Relaxed structures from a DFT study of interstitial He at the quadruple Shockley stacking fault (4,4) on (0001) in SiC (P63mc); 4H polytype

They can include metastable forms, forms that only their symmetry keeps from distorting, and reference structures, such as a clean host or a free molecule. Many lattices were held, and may come from another functional. Learned potentials proposed many of the starting structures, and made any amorphous part.

A periodic cell with the fault and a point defect at one site (144 C, 1 He and 144 Si atoms), relaxed in r2SCAN:
289
Lattice="9.2277 -5.3276 0 0 10.6552 0 0 0 30.1986" pbc="T T T"
Si 7.689 -2.663 0.005
Si 6.159 -0.001 0.008
Si 9.225 0.007 0.008
Si 4.615 2.665 0.005
Si 7.685 2.659 0.008
Si 3.078 5.334 0.008
Si 6.145 5.327 0.008
Si 1.538 7.99 0.005
Si 4.618 7.986 0.007
He 1.538 0.889 0.846
C 4.616 -2.666 1.901
C 7.684 -2.66 1.9
C 3.101 -0.014 1.908
C 6.155 -0.001 1.901
C 1.538 2.694 1.908
C 4.619 2.667 1.899
C 7.687 2.662 1.901
C -0.001 5.331 1.901
C 3.077 5.331 1.901
C 6.149 5.327 1.901
C 9.202 5.313 1.908
C 1.538 7.985 1.9
Si 9.217 -3.545 2.532
Si 4.624 -0.893 2.535
Si 7.691 -0.886 2.526
Si 3.087 1.782 2.532
Si 6.152 1.774 2.526
Si 9.226 1.777 2.526
Si 4.613 4.441 2.526
Si 7.68 4.434 2.535
Si 1.538 4.452 2.535
Si 3.078 7.104 2.526
Si 6.151 7.102 2.526
Si 1.538 9.755 2.532
C 6.152 -3.552 4.413
C 9.227 -3.55 4.416
C 1.538 -0.889 4.415
C 4.619 -0.89 4.419
C 7.691 -0.887 4.413
C 3.077 1.777 4.416
C 6.152 1.776 4.413
C 1.538 4.446 4.419
C 4.613 4.44 4.413
C 7.685 4.438 4.419
C 0 7.105 4.413
C 3.077 7.105 4.413
Si 3.078 -1.776 5.047
Si 6.155 -1.777 5.048
Si 1.538 0.888 5.044
Si 4.616 0.887 5.047
Si 7.69 0.888 5.046
Si 0.001 3.555 5.047
Si 3.076 3.554 5.047
Si 6.149 3.551 5.048
Si 9.226 3.552 5.047
Si 1.538 6.219 5.048
Si 4.614 6.216 5.046
Si 7.688 6.215 5.047
C 7.69 -4.44 6.939
C 3.077 -1.775 6.939
C 6.154 -1.776 6.94
C 1.538 0.888 6.937
C 4.615 0.888 6.939
C 7.69 0.888 6.938
C 0.001 3.553 6.939
C 3.076 3.553 6.939
C 6.151 3.551 6.94
C 1.538 6.218 6.94
C 4.614 6.216 6.938
C 0 8.88 6.939
Si 6.153 -3.552 7.564
Si 1.538 -0.888 7.563
Si 4.615 -0.888 7.563
Si 7.691 -0.887 7.564
Si 0.001 1.776 7.563
Si 3.076 1.776 7.563
Si 6.152 1.776 7.564
Si 1.538 4.441 7.563
Si 4.614 4.44 7.564
Si 7.69 4.44 7.563
Si 0 7.104 7.564
Si 3.077 7.104 7.564
C 1.539 -0.887 9.45
C 4.615 -0.887 9.45
C 0.001 1.776 9.45
C 3.077 1.776 9.449
C 1.539 4.441 9.45
C 7.69 4.44 9.45
C 6.153 -3.551 9.45
C 7.691 -0.887 9.45
C 6.153 1.776 9.45
C 4.614 4.44 9.45
C 0 7.104 9.45
C 3.077 7.104 9.45
Si 4.615 -2.663 10.077
Si 7.691 -2.663 10.077
Si 0.001 0.001 10.076
Si 3.077 0.001 10.076
Si 6.153 0 10.077
Si 1.539 2.665 10.076
Si 4.615 2.664 10.077
Si 7.69 2.664 10.077
Si 0.001 5.328 10.077
Si 3.077 5.328 10.077
Si 6.153 5.328 10.077
Si 1.539 7.992 10.077
C 4.615 -2.663 11.964
C 7.691 -2.663 11.964
C 0.001 0.001 11.964
C 3.077 0.001 11.964
C 6.153 0.001 11.964
C 1.539 2.664 11.963
C 4.615 2.665 11.964
C 7.69 2.664 11.964
C 0.001 5.328 11.964
C 3.077 5.328 11.964
C 6.153 5.328 11.964
C 1.539 7.992 11.964
Si 7.69 -4.439 12.59
Si 3.077 -1.775 12.59
Si 6.153 -1.775 12.59
Si 1.539 0.889 12.589
Si 4.615 0.889 12.59
Si 7.691 0.889 12.59
Si 0.001 3.552 12.59
Si 3.077 3.552 12.59
Si 6.153 3.552 12.59
Si 1.539 6.216 12.59
Si 4.615 6.216 12.59
Si 0.001 8.88 12.59
C 7.691 -4.439 14.476
C 3.077 -1.775 14.476
C 6.153 -1.775 14.476
C 1.539 0.889 14.476
C 4.615 0.889 14.476
C 7.691 0.889 14.476
C 0.001 3.552 14.476
C 3.077 3.552 14.476
C 6.153 3.553 14.476
C 1.539 6.216 14.476
C 4.615 6.216 14.476
C 0.001 8.88 14.476
Si 6.153 -3.551 15.107
Si 1.539 -0.887 15.107
Si 4.615 -0.887 15.107
Si 7.691 -0.887 15.107
Si 0.001 1.777 15.107
Si 3.077 1.777 15.107
Si 6.153 1.777 15.107
Si 1.539 4.44 15.107
Si 4.615 4.44 15.107
Si 7.691 4.441 15.107
Si 0.001 7.104 15.107
Si 3.077 7.104 15.107
C 6.153 -3.551 16.999
C 1.539 -0.887 16.999
C 4.615 -0.887 16.999
C 7.691 -0.888 16.999
C 0.001 1.776 16.999
C 3.077 1.776 16.999
C 6.152 1.776 16.999
C 1.539 4.44 16.999
C 4.614 4.44 16.999
C 7.69 4.44 16.999
C 0.001 7.104 16.999
C 3.077 7.104 16.999
Si 7.691 -4.439 17.624
Si 3.077 -1.775 17.624
Si 6.153 -1.775 17.624
Si 1.539 0.888 17.624
Si 4.614 0.888 17.624
Si 7.69 0.888 17.624
Si 0.001 3.552 17.624
Si 3.077 3.552 17.624
Si 6.152 3.552 17.624
Si 1.539 6.216 17.624
Si 4.615 6.216 17.624
Si 0.001 8.88 17.624
C 7.69 -4.44 19.511
C 3.076 -1.776 19.511
C 6.153 -1.776 19.51
C 1.538 0.888 19.511
C 4.614 0.888 19.511
C 7.69 0.888 19.51
C 0.001 3.552 19.511
C 3.076 3.552 19.511
C 6.152 3.552 19.51
C 1.539 6.216 19.51
C 4.614 6.216 19.51
C 0 8.88 19.511
Si 4.614 -2.664 20.137
Si 7.69 -2.664 20.137
Si 0 0 20.138
Si 3.076 0 20.138
Si 6.152 0 20.137
Si 1.538 2.664 20.138
Si 4.614 2.664 20.137
Si 7.69 2.664 20.137
Si 0.001 5.328 20.137
Si 3.076 5.328 20.137
Si 6.152 5.328 20.137
Si 1.538 7.992 20.137
C 4.614 -2.663 22.024
C 7.69 -2.664 22.024
C 0 0 22.025
C 3.076 0 22.025
C 6.152 0 22.024
C 1.538 2.664 22.025
C 4.614 2.664 22.024
C 7.69 2.664 22.024
C 0 5.328 22.024
C 3.076 5.328 22.024
C 6.152 5.328 22.024
C 1.538 7.992 22.024
Si 6.152 -3.552 22.65
Si 7.69 -0.887 22.65
Si 6.152 1.776 22.65
Si 4.614 4.44 22.65
Si 0 7.104 22.65
Si 3.076 7.104 22.65
Si 1.538 -0.888 22.651
Si 4.614 -0.888 22.65
Si 0 1.776 22.651
Si 3.076 1.776 22.651
Si 1.538 4.44 22.65
Si 7.69 4.44 22.65
C 6.152 -3.552 24.536
C 1.538 -0.888 24.537
C 4.615 -0.888 24.537
C 7.69 -0.887 24.536
C 0 1.776 24.537
C 3.076 1.776 24.537
C 6.152 1.776 24.536
C 1.538 4.441 24.537
C 4.613 4.44 24.536
C 7.689 4.439 24.537
C -0.001 7.104 24.536
C 3.076 7.104 24.536
Si 7.69 -4.44 25.167
Si 3.076 -1.776 25.168
Si 6.153 -1.777 25.166
Si 1.538 0.888 25.17
Si 4.614 0.888 25.168
Si 7.69 0.888 25.168
Si 0 3.552 25.167
Si 3.076 3.552 25.168
Si 6.15 3.551 25.167
Si 1.538 6.218 25.166
Si 4.614 6.216 25.168
Si 0 8.88 25.168
C 3.078 -1.776 27.06
C 6.156 -1.778 27.058
C 1.538 0.888 27.063
C 4.614 0.887 27.06
C 7.689 0.888 27.061
C 6.148 3.55 27.058
C 0.001 3.553 27.06
C 3.075 3.553 27.06
C 9.226 3.552 27.06
C 1.538 6.221 27.058
C 4.614 6.216 27.061
C 7.689 6.214 27.059
Si 9.226 -3.551 27.687
Si 4.619 -0.891 27.678
Si 7.691 -0.888 27.686
Si 3.077 1.777 27.687
Si 6.151 1.774 27.686
Si 9.226 1.777 27.686
Si 1.538 4.446 27.678
Si 4.612 4.44 27.686
Si 7.684 4.437 27.678
Si 3.077 7.105 27.686
Si 6.152 7.102 27.686
Si 1.538 9.766 27.687
C 9.221 -3.548 29.571
C 4.633 -0.899 29.563
C 7.693 -0.887 29.573
C 3.081 1.78 29.571
C 6.151 1.773 29.573
C 9.225 1.779 29.573
C 4.611 4.441 29.573
C 7.67 4.429 29.563
C 1.538 4.463 29.563
C 3.078 7.106 29.573
C 6.152 7.101 29.573
C 1.538 9.761 29.571
Si 3.114 -0.022 30.19
Si 1.538 2.708 30.19
Si 9.189 5.305 30.19

A periodic cell with the fault and a point defect at one site (144 C, 1 He and 144 Si atoms), relaxed in r2SCAN:
289
Lattice="9.2277 -5.3276 0 0 10.6552 0 0 0 30.1986" pbc="T T T"
Si 4.618 -2.665 0.01
Si 7.692 -2.665 0.007
Si 6.155 -0.003 0.011
Si 1.539 2.668 0.01
Si 4.613 2.669 0.01
Si 7.688 2.663 0.007
Si 0 5.328 0.008
Si 3.076 5.331 0.007
Si 6.152 5.328 0.008
Si 9.225 5.325 0.01
Si 1.534 7.991 0.01
Si 3.076 0.001 0.066
C 9.227 -5.327 1.905
C 4.614 -2.665 1.905
C 7.69 -2.663 1.901
C 3.076 0.001 1.93
C 6.153 0.001 1.905
C 1.537 2.665 1.905
C 4.615 2.665 1.904
C 7.69 2.664 1.901
C 0 5.328 1.901
C 3.076 5.328 1.901
C 6.152 5.328 1.901
C 1.538 7.99 1.904
Si 6.152 -3.552 2.527
Si 4.619 -0.891 2.535
Si 7.691 -0.888 2.527
Si -0.001 1.777 2.528
Si 3.076 1.783 2.535
Si 6.153 1.777 2.528
Si 1.538 4.441 2.527
Si 4.614 4.441 2.527
Si 7.689 4.44 2.527
Si 0 7.103 2.527
Si 3.076 7.103 2.528
Si 1.532 9.764 2.535
C 6.153 -3.552 4.414
C 4.616 -0.889 4.418
C 7.69 -0.888 4.414
C 0 1.776 4.414
C 3.076 1.778 4.418
C 6.152 1.776 4.414
C 1.538 4.441 4.414
C 4.614 4.441 4.414
C 7.689 4.44 4.414
C -0.001 7.104 4.414
C 3.076 7.104 4.414
C 1.536 9.767 4.418
Si 7.69 -4.44 5.046
Si 3.076 -1.776 5.047
Si 6.154 -1.776 5.047
Si 1.537 0.889 5.047
Si 4.615 0.889 5.047
Si 7.69 0.888 5.046
Si 0 3.552 5.045
Si 3.076 3.554 5.047
Si 6.152 3.552 5.046
Si 9.226 3.551 5.047
Si 1.538 6.216 5.045
Si 4.614 6.216 5.046
C 7.69 -4.439 6.938
C 3.076 -1.776 6.938
C 6.153 -1.776 6.938
C 1.538 0.888 6.939
C 4.614 0.888 6.938
C 7.69 0.888 6.938
C 0.001 3.552 6.938
C 3.076 3.553 6.939
C 6.152 3.552 6.938
C 1.538 6.216 6.938
C 4.614 6.216 6.938
C 0 8.879 6.938
Si 6.152 -3.551 7.563
Si 1.538 -0.888 7.563
Si 4.614 -0.888 7.563
Si 7.69 -0.888 7.563
Si 0 1.776 7.563
Si 3.076 1.777 7.563
Si 6.152 1.777 7.563
Si 1.538 4.441 7.563
Si 4.614 4.44 7.563
Si 7.69 4.44 7.563
Si 0 7.104 7.563
Si 3.076 7.104 7.562
C 6.152 -3.551 9.449
C 1.538 -0.887 9.449
C 4.614 -0.887 9.449
C 7.69 -0.887 9.449
C 0 1.777 9.449
C 3.076 1.777 9.449
C 6.152 1.777 9.449
C 1.538 4.44 9.449
C 4.614 4.44 9.449
C 7.69 4.44 9.449
C 0 7.104 9.449
C 3.076 7.104 9.449
Si 4.614 -2.663 10.075
Si 7.69 -2.663 10.076
Si 0 0.001 10.076
Si 3.076 0.001 10.075
Si 6.152 0.001 10.075
Si 1.538 2.665 10.075
Si 4.614 2.665 10.076
Si 7.69 2.665 10.076
Si 0 5.328 10.076
Si 3.076 5.328 10.076
Si 6.152 5.328 10.076
Si 1.538 7.992 10.076
C 4.614 -2.663 11.962
C 7.69 -2.663 11.963
C 0 0.001 11.962
C 3.076 0.001 11.962
C 6.152 0.001 11.962
C 1.538 2.665 11.962
C 4.614 2.665 11.962
C 7.69 2.665 11.962
C 0 5.329 11.962
C 3.076 5.329 11.962
C 6.152 5.329 11.962
C 1.538 7.992 11.962
Si 7.69 -4.439 12.588
Si 3.076 -1.775 12.588
Si 6.152 -1.775 12.588
Si 1.538 0.889 12.588
Si 4.614 0.889 12.588
Si 7.69 0.889 12.588
Si 0 3.553 12.588
Si 3.076 3.553 12.588
Si 6.152 3.553 12.588
Si 1.538 6.216 12.588
Si 4.614 6.216 12.588
Si 0 8.881 12.588
C 7.69 -4.438 14.475
C 3.076 -1.775 14.474
C 6.152 -1.775 14.474
C 1.539 0.889 14.474
C 4.615 0.889 14.474
C 7.69 0.889 14.474
C 0.001 3.553 14.475
C 3.077 3.553 14.474
C 6.152 3.553 14.474
C 1.539 6.217 14.474
C 4.614 6.217 14.474
C 0.001 8.881 14.474
Si 6.152 -3.551 15.105
Si 1.539 -0.887 15.105
Si 4.614 -0.887 15.105
Si 7.69 -0.887 15.105
Si 0.001 1.777 15.105
Si 3.077 1.777 15.105
Si 6.152 1.777 15.105
Si 1.539 4.441 15.105
Si 4.615 4.441 15.105
Si 7.69 4.441 15.105
Si 0.001 7.105 15.105
Si 3.077 7.105 15.105
C 6.153 -3.551 16.997
C 1.539 -0.887 16.997
C 4.615 -0.887 16.997
C 7.691 -0.887 16.997
C 0.001 1.777 16.997
C 3.077 1.777 16.997
C 6.153 1.777 16.997
C 1.539 4.441 16.997
C 4.615 4.441 16.997
C 7.691 4.441 16.997
C 0.001 7.105 16.997
C 3.077 7.105 16.997
Si 7.691 -4.439 17.622
Si 3.077 -1.775 17.622
Si 6.153 -1.775 17.622
Si 1.539 0.889 17.622
Si 4.615 0.889 17.622
Si 7.691 0.889 17.622
Si 0.001 3.553 17.621
Si 3.077 3.552 17.621
Si 6.153 3.553 17.622
Si 1.539 6.217 17.621
Si 4.615 6.217 17.622
Si 0.001 8.88 17.622
C 7.691 -4.439 19.508
C 3.078 -1.775 19.509
C 6.153 -1.775 19.508
C 1.54 0.889 19.509
C 4.615 0.889 19.509
C 7.691 0.889 19.508
C 0.002 3.552 19.508
C 3.077 3.552 19.508
C 6.153 3.553 19.508
C 1.539 6.217 19.508
C 4.615 6.217 19.508
C 0.002 8.88 19.508
Si 4.615 -2.663 20.135
Si 7.691 -2.663 20.134
Si 0.002 0.001 20.135
Si 3.077 0.001 20.136
Si 6.153 0.001 20.135
Si 1.54 2.664 20.135
Si 4.615 2.665 20.135
Si 7.691 2.665 20.134
Si 0.001 5.328 20.134
Si 3.077 5.328 20.134
Si 6.153 5.328 20.134
Si 1.54 7.992 20.135
C 4.615 -2.663 22.022
C 7.691 -2.663 22.02
C 0.002 0.001 22.022
C 3.077 0.001 22.024
C 6.153 0.001 22.022
C 1.539 2.664 22.022
C 4.616 2.664 22.022
C 7.692 2.665 22.02
C 0.001 5.328 22.02
C 3.078 5.327 22.02
C 6.154 5.328 22.02
C 1.54 7.992 22.022
Si 6.153 -3.552 22.646
Si 1.539 -0.888 22.649
Si 4.616 -0.888 22.649
Si 7.692 -0.887 22.646
Si 0 1.777 22.647
Si 3.078 1.777 22.649
Si 6.155 1.777 22.647
Si 1.539 4.441 22.646
Si 4.616 4.441 22.646
Si 7.691 4.44 22.646
Si 0.001 7.103 22.646
Si 3.077 7.103 22.647
C 6.154 -3.553 24.532
C 9.226 -3.55 24.531
C 1.537 -0.889 24.537
C 4.617 -0.889 24.537
C 7.693 -0.887 24.532
C 3.077 1.778 24.537
C 6.156 1.778 24.531
C 1.538 4.442 24.532
C 4.616 4.442 24.532
C 7.689 4.44 24.532
C 0.001 7.102 24.532
C 3.077 7.101 24.531
Si 7.691 -4.44 25.165
Si 6.158 -1.779 25.159
Si 1.534 0.891 25.166
Si 4.62 0.891 25.165
Si 7.691 0.888 25.165
Si 9.223 3.549 25.159
Si 0.002 3.552 25.165
Si 3.077 3.559 25.159
Si 6.152 3.552 25.165
Si 1.539 6.217 25.165
Si 4.616 6.217 25.165
Si 3.077 8.874 25.166
C 6.177 -1.789 27.051
C 1.528 0.895 27.051
C 4.625 0.895 27.051
C 7.69 0.884 27.059
C 9.204 3.538 27.051
C 0.005 3.553 27.059
C 3.077 3.58 27.051
C 6.149 3.553 27.059
C 1.536 6.219 27.059
C 4.618 6.219 27.059
C 7.692 6.212 27.059
C 3.077 8.867 27.051
Si 4.661 -0.914 27.666
Si 7.7 -0.889 27.687
Si 0 1.777 27.684
Si 3.076 1.83 27.667
Si 6.153 1.777 27.684
Si 9.223 1.769 27.687
Si 1.535 4.449 27.687
Si 4.619 4.449 27.687
Si 7.681 4.439 27.687
Si 3.077 7.103 27.684
Si 6.158 7.096 27.687
Si 1.492 9.741 27.667
He 3.078 0 28.322
C 6.155 -3.554 29.573
C 4.627 -0.895 29.583
C 7.694 -0.889 29.573
C 0.002 1.776 29.574
C 3.076 1.791 29.583
C 6.151 1.775 29.574
C 9.225 1.774 29.573
C 1.538 4.444 29.573
C 4.615 4.444 29.573
C 7.687 4.439 29.573
C 3.076 7.105 29.574
C 1.526 9.76 29.583
